Relaxed surfaces of Mg3Sn3N2O6 (R-3m)

Miller indices refer to the conventional cell with roughly a = 6.2 Å, c = 15.0 Å. A slab's termination, or an adsorbate's site, needn't be the most stable one. Unless it was free, the lattice is the bulk crystal's, which may come from another functional.

A (01-12) slab (18 Mg, 12 N, 36 O and 18 Sn atoms), relaxed in r2SCAN with the first 30 atoms held:
84
Lattice="8.7941 0 0 0.0187 8.7941 0 0 0 27.5111" pbc="T T F"
Mg 3.311 1.089 11.557
Mg 7.717 5.486 11.557
O 8.741 0.053 12.581
N 6.718 2.08 12.55
O 4.353 4.45 12.581
N 2.331 6.477 12.55
Sn 0.019 2.184 12.655
O 0.091 4.315 12.729
Sn 2.222 4.383 12.655
Sn 4.425 6.581 12.655
O 4.497 8.713 12.729
Sn 6.628 8.78 12.655
N 2.113 2.289 12.76
N 6.52 6.686 12.76
Mg 5.521 3.28 13.753
Mg 1.133 7.677 13.753
O 0.091 2.254 14.786
O 2.152 4.311 14.786
O 4.497 6.651 14.786
O 6.559 8.708 14.786
O 2.292 0.048 14.921
O 4.353 2.105 14.921
Sn 2.222 2.18 14.854
Mg 0.028 4.378 14.854
O 6.698 4.445 14.921
O 8.76 6.503 14.921
Sn 6.628 6.577 14.854
Mg 4.435 8.775 14.854
Mg 7.717 1.079 15.954
Mg 3.329 5.476 15.954
Mg 8.443 1.857 8.043
N 6.777 6.437 8.044
N 2.199 2.024 8.069
O 4.293 0.129 8.33
Sn 4.281 2.206 8.323
N 6.455 2.339 8.289
O 8.678 4.246 8.283
Sn 8.757 6.542 8.321
N 2.017 6.733 8.308
Sn 2.222 0.006 8.354
O 4.487 4.242 8.427
Sn 6.552 4.457 8.352
O 0.079 8.765 8.376
Mg 5.559 7.669 9.227
Mg 1.315 3.413 9.355
O 8.725 2.108 10.388
O 4.457 2.264 10.427
O 0.094 6.638 10.425
Sn 2.246 6.597 10.435
O 6.675 0.063 10.516
Sn 6.563 2.184 10.455
O 6.521 4.305 10.457
Mg 4.429 4.412 10.472
O 4.365 6.533 10.507
Mg 0.018 8.746 10.484
O 2.132 8.712 10.455
O 2.35 4.488 10.556
N 6.772 6.434 16.944
N 2.31 2.09 16.97
Sn 4.404 2.216 17.045
O 8.773 4.427 17.034
Sn 2.201 8.791 17.043
N 6.487 2.269 17.055
O 4.489 4.336 17.121
Sn 6.648 4.354 17.079
Sn 0.057 6.552 17.079
N 2.142 6.709 17.055
O 0.08 8.712 17.121
O 4.339 0.059 17.163
Mg 5.678 7.528 18.179
Mg 1.119 3.285 18.363
Sn 6.682 2.119 19.118
Sn 2.291 6.513 19.119
Mg 0.043 0.021 19.214
O 4.513 2.212 19.225
O 6.405 4.152 19.182
Mg 4.386 4.358 19.214
O 0.259 6.796 19.182
O 2.205 8.682 19.226
O 8.657 1.994 19.34
O 2.412 4.537 19.34
O 6.36 0.144 19.428
O 4.269 6.825 19.426
Mg 4.135 0.264 19.526

A (0001) slab (18 Mg, 12 N, 36 O and 18 Sn atoms), relaxed in r2SCAN:
84
Lattice="6.225 0 0 0 10.782 0 0 0 29.5194" pbc="T T F"
Mg 0 0.032 7.398
Mg 0 7.201 8.15
O 1.456 0.815 8.335
O 4.769 0.815 8.335
Mg 3.112 1.776 8.267
O 0 9.128 8.306
O 1.585 6.287 8.517
O 4.64 6.287 8.517
N 0 3.558 8.613
O 3.112 3.612 8.556
N 3.112 9.008 8.614
Sn 1.56 4.513 9.605
Sn 4.665 4.513 9.605
Sn 3.112 7.159 9.588
Sn 1.587 9.851 9.713
Sn 4.638 9.851 9.713
Sn 0 1.861 9.755
N 3.112 5.397 10.734
N 0 10.779 10.7
O 0 5.264 10.928
O 1.628 8.156 10.927
O 4.597 8.156 10.927
O 3.112 10.743 10.897
O 1.472 2.72 10.952
O 4.753 2.72 10.952
Mg 0 7.147 11.608
Mg 3.112 1.84 11.661
Mg 0 3.63 12.21
Mg 3.112 8.946 12.225
Mg 0 0 12.846
Mg 3.112 5.388 12.812
O 0 1.905 13.534
O 1.46 4.433 13.531
O 4.765 4.433 13.531
O 3.112 7.299 13.516
O 1.659 9.83 13.509
O 4.566 9.83 13.509
N 3.112 1.799 13.704
N 0 7.185 13.675
Sn 3.112 0 14.76
Sn 1.553 2.7 14.767
Sn 4.672 2.7 14.767
Sn 0 5.391 14.76
Sn 1.553 8.082 14.752
Sn 4.672 8.082 14.752
N 0 3.597 15.845
N 3.112 8.983 15.815
O 1.659 0.952 16.011
O 4.566 0.952 16.011
O 3.112 3.483 16.004
O 1.46 6.349 15.989
O 4.765 6.349 15.989
O 0 8.877 15.985
Mg 0 0 16.673
Mg 3.112 5.394 16.707
Mg 3.112 1.836 17.294
Mg 0 7.152 17.31
Mg 0 3.635 17.912
Mg 3.112 8.942 17.859
O 3.112 0.039 18.623
O 1.628 2.626 18.593
O 4.597 2.626 18.593
O 0 5.518 18.592
O 1.472 8.062 18.567
O 4.753 8.062 18.567
N 0 0.003 18.819
N 3.112 5.385 18.785
Sn 1.587 0.931 19.806
Sn 4.638 0.931 19.806
Sn 0 8.921 19.764
Sn 3.112 3.623 19.931
Sn 1.56 6.269 19.915
Sn 4.665 6.269 19.915
N 3.112 1.774 20.905
N 0 7.224 20.906
O 1.585 4.495 21.003
O 4.64 4.495 21.003
O 3.112 7.17 20.963
O 0 1.654 21.213
O 1.456 9.967 21.184
O 4.769 9.967 21.184
Mg 3.112 9.006 21.253
Mg 0 3.581 21.369
Mg 0 10.75 22.122

A (01-12) slab (9 Mg, 6 N, 18 O and 9 Sn atoms), relaxed in r2SCAN with the first 14 atoms held:
42
Lattice="6.2118 0 0 0 6.225 0 0 0 26.4779" pbc="T T F"
Mg 1.568 3.112 11.557
N 3.273 0 12.55
O 6.136 0 12.581
Sn 4.679 1.556 12.655
O 3.221 3.112 12.729
Sn 4.679 4.669 12.655
N 6.084 3.112 12.76
Mg 1.578 0 13.753
O 4.68 1.656 14.786
O 4.68 4.569 14.786
O 1.584 1.656 14.921
Sn 0.027 3.112 14.854
Mg 3.132 3.112 14.854
O 1.584 4.569 14.921
N 0.12 2.975 8.029
Mg 4.692 0.972 8.08
O 3.074 2.994 8.246
Sn 1.517 4.562 8.195
O 0.116 6.192 8.331
N 2.902 6.214 8.266
Sn 1.544 1.573 8.353
Mg 4.717 3.298 9.359
O 4.664 1.41 10.228
O 1.559 4.725 10.313
O 1.541 1.42 10.423
O 4.682 4.836 10.503
Mg 0.035 6.193 10.511
Sn 3.077 6.195 10.48
Mg 4.705 6.224 16
N 0.151 3.112 16.948
O 3.04 3.112 16.968
N 2.981 6.224 17.019
O 0.143 -0.001 17.052
Sn 1.579 1.563 17.117
Sn 1.579 4.66 17.121
Mg 4.67 3.112 18.349
Sn 3.275 0 19.118
Mg 6.211 0.001 19.229
O 1.639 1.301 19.168
O 1.638 4.924 19.17
O 4.713 1.372 19.282
O 4.713 4.854 19.28

A (02-21) slab (24 Mg, 16 N, 48 O and 24 Sn atoms), relaxed in r2SCAN:
112
Lattice="6.225 0 0 0 20.5821 0 0 0 24.9363" pbc="T T F"
N 0 9.712 7.085
Mg 0 7.511 7.559
N 3.112 0.758 7.73
O 1.396 6.099 7.807
O 4.829 6.099 7.807
O 1.389 15.842 7.794
O 4.836 15.842 7.794
O 0 0.895 8.049
O 3.112 11.037 7.974
Mg 0 14.375 8.301
Mg 3.112 2.647 8.404
Sn 1.534 9.79 8.484
Sn 4.691 9.79 8.484
Sn 3.112 15.204 8.52
Sn 1.601 20.242 8.519
Sn 4.624 20.242 8.519
Sn 0 4.897 8.584
Mg 0 16.942 8.699
Mg 3.112 6.481 8.765
O 1.42 3.396 9.145
O 4.805 3.396 9.145
N 3.112 8.527 9.117
N 0 18.946 9.064
O 3.112 18.902 9.146
O 1.697 13.602 9.191
O 4.528 13.602 9.191
O 0 8.438 9.375
Mg 3.112 12.174 9.677
Mg 0 1.93 9.782
O 1.637 10.719 10.36
O 4.588 10.719 10.36
O 1.449 0.491 10.468
O 4.776 0.491 10.468
O 0 15.777 10.472
N 3.112 15.762 10.527
N 0 5.452 10.584
O 3.112 5.551 10.612
Mg 3.112 17.806 10.79
Mg 0 7.468 11.021
Sn 3.112 9.331 11.115
Sn 1.563 14.453 11.124
Sn 4.662 14.453 11.124
Sn 0 19.674 11.108
Sn 1.564 4.228 11.18
Sn 4.661 4.228 11.18
Mg 3.112 0.92 11.526
Mg 0 11.213 11.453
O 0 2.865 11.671
O 3.112 13.134 11.702
N 3.112 2.972 11.816
O 1.427 18.288 11.814
O 4.798 18.288 11.814
O 1.704 7.961 11.926
O 4.521 7.961 11.926
N 0 13.244 11.865
Mg 0 16.812 12.384
Mg 3.112 6.562 12.552
O 1.409 15.413 13.011
O 4.816 15.413 13.011
O 1.686 5.087 13.123
O 4.539 5.087 13.123
N 3.112 10.13 13.072
N 0 20.402 13.121
O 0 10.24 13.235
O 3.112 20.509 13.265
Mg 0 1.872 13.411
Mg 3.112 12.161 13.483
Sn 3.112 3.7 13.829
Sn 1.55 8.922 13.813
Sn 4.675 8.922 13.813
Sn 0 14.043 13.821
Sn 1.549 19.146 13.756
Sn 4.676 19.146 13.756
Mg 3.112 15.907 13.916
Mg 0 5.568 14.147
O 0 17.823 14.324
N 0 7.612 14.409
N 3.112 17.922 14.353
O 1.664 2.302 14.468
O 4.561 2.302 14.468
O 3.112 7.597 14.465
O 1.476 12.655 14.577
O 4.749 12.655 14.577
Mg 3.112 0.862 15.155
Mg 0 11.2 15.259
O 3.112 14.936 15.562
O 1.416 9.773 15.746
O 4.809 9.773 15.746
O 0 4.473 15.791
N 0 14.847 15.82
O 1.692 19.978 15.791
O 4.533 19.978 15.791
N 3.112 4.429 15.872
Mg 3.112 6.433 16.238
Mg 0 16.893 16.171
Sn 1.512 3.133 16.417
Sn 4.713 3.133 16.417
Sn 0 8.17 16.417
Sn 3.112 18.477 16.352
Mg 0 0.145 16.532
Sn 1.578 13.584 16.452
Sn 4.647 13.584 16.452
Mg 3.112 8.999 16.635
O 3.112 1.897 16.887
O 0 12.337 16.962
O 1.724 7.533 17.142
O 4.501 7.533 17.142
O 1.717 17.275 17.13
O 4.508 17.275 17.13
N 0 2.034 17.206
Mg 3.112 15.863 17.377
N 3.112 13.662 17.852

A (01-15) slab (12 Mg, 8 N, 24 O and 12 Sn atoms), relaxed in r2SCAN with the first 22 atoms held:
56
Lattice="6.225 0 0 3.1125 10.315 0 0 0 24.9117" pbc="T T F"
Sn 1.556 3.271 10.529
Sn 4.669 3.271 10.529
Mg 3.112 8.429 10.529
Mg 6.225 6.553 10.862
N 3.112 4.587 11.033
O 6.225 4.558 11.217
O 4.569 9.8 11.249
O 7.881 9.8 11.249
Sn 6.225 0.923 11.853
O 1.456 2.361 12.456
O 4.769 2.361 12.456
O 3.112 7.603 12.488
N 6.225 7.574 12.672
Mg 3.112 5.608 12.844
Mg 6.225 3.733 13.177
Sn 4.669 8.89 13.177
Sn 7.781 8.89 13.177
Mg 3.112 1.858 13.51
N 3.112 10.206 13.681
O 4.769 5.104 13.897
O 7.681 5.104 13.897
O 6.225 10.177 13.865
O 0.903 2.428 7.182
O 6.227 6.475 7.43
N 3.122 6.747 7.367
Mg 6.264 4.365 7.605
Mg 2.675 2.861 7.888
Sn 4.744 7.903 7.92
Sn 7.724 7.896 7.941
N 6.235 9.269 8.205
Mg 6.496 0.966 8.255
O 4.438 4.044 8.479
O 3.154 9.327 8.525
O 1.639 4.349 8.736
Sn 3.143 5.654 9.201
O 3.039 1.943 9.729
O 4.571 7.065 9.863
O 7.915 7.096 9.878
N 6.207 1.958 10.039
Mg 6.24 10.233 10.104
Sn 6.176 6.499 14.514
O 7.648 7.96 15.114
O 6.254 2.871 15.204
O 4.783 8.017 15.163
N 3.106 2.913 15.307
Mg 6.362 0.873 15.604
Sn 1.598 4.252 15.751
Mg 6.269 9.376 15.788
Mg 3.096 7.351 15.904
Sn 4.695 4.188 16.049
O 4.676 0.217 16.436
O 3.127 5.514 16.38
N 6.277 5.478 16.362
O 1.849 0.407 16.634
Sn 3.388 1.623 16.908
O 4.404 3.051 17.776

A (01-12) slab (18 Mg, 12 N, 36 O and 18 Sn atoms), relaxed in r2SCAN:
84
Lattice="6.2118 0 0 0 12.45 0 0 0 27.6458" pbc="T T F"
O 4.643 7.982 7.181
O 4.643 10.709 7.186
O 1.5 8.01 7.34
Mg 3.121 9.345 7.277
O 1.501 10.68 7.347
Sn 6.112 9.345 7.374
Mg 4.666 6.575 8.473
Mg 4.669 12.108 8.486
N 0.196 3.109 9.179
Sn 1.543 7.785 9.397
O 3.024 9.339 9.449
Sn 1.548 10.892 9.406
O 0.098 0.021 9.519
N 2.93 0.052 9.498
Sn 1.548 1.632 9.503
O 3.015 3.112 9.495
Sn 1.543 4.592 9.492
O 0.094 6.205 9.505
N 2.925 6.173 9.479
N 0.124 9.341 9.476
Mg 4.738 3.113 10.457
Mg 4.651 9.337 10.615
Sn 3.113 0.023 11.638
O 1.547 1.453 11.595
O 1.544 4.773 11.582
Mg 0.015 6.229 11.634
Sn 3.115 6.201 11.616
O 1.58 7.645 11.552
O 1.583 11.029 11.565
Mg 0.022 12.446 11.644
O 4.69 1.458 11.69
O 4.684 4.765 11.683
O 4.661 7.645 11.685
O 4.668 11.031 11.692
Mg 1.578 3.117 12.746
Mg 1.561 9.333 12.687
N 3.285 0.013 13.743
N 3.266 6.211 13.714
O 6.128 6.228 13.748
Sn 4.697 1.568 13.818
Sn 4.679 4.669 13.823
Sn 4.66 7.77 13.828
Sn 4.679 10.894 13.823
O 6.142 12.447 13.773
O 3.229 3.109 13.898
N 6.091 3.126 13.932
O 3.216 9.34 13.872
N 6.073 9.324 13.903
Mg 1.568 6.22 14.899
Mg 1.584 0.004 14.959
O 4.696 1.692 15.961
Sn 0.031 3.136 16.03
Mg 3.131 3.108 16.011
O 4.674 4.572 15.962
O 4.667 7.88 15.956
Sn 0.032 9.314 16.008
Mg 3.124 9.342 16.002
O 4.69 10.756 15.954
O 1.566 1.692 16.094
O 1.602 4.565 16.064
O 1.599 7.884 16.051
O 1.563 10.758 16.081
Mg 4.707 0 17.031
Mg 4.62 6.224 17.189
O 3.052 3.132 18.14
Sn 1.598 7.706 18.143
N 0.216 9.285 18.147
O 3.047 9.317 18.127
O 0.122 -0.001 18.197
Sn 1.602 1.552 18.248
N 0.221 3.165 18.167
Sn 1.602 4.745 18.153
O 0.131 6.225 18.151
Sn 1.598 10.895 18.24
N 3.022 12.447 18.169
N 2.95 6.229 18.467
Mg 4.692 2.762 19.173
Mg 4.688 9.68 19.159
O 1.646 1.328 20.305
O 1.644 11.107 20.298
Sn 3.245 12.442 20.272
Mg 0.024 12.443 20.369
O 4.714 1.355 20.465
O 4.715 11.079 20.46
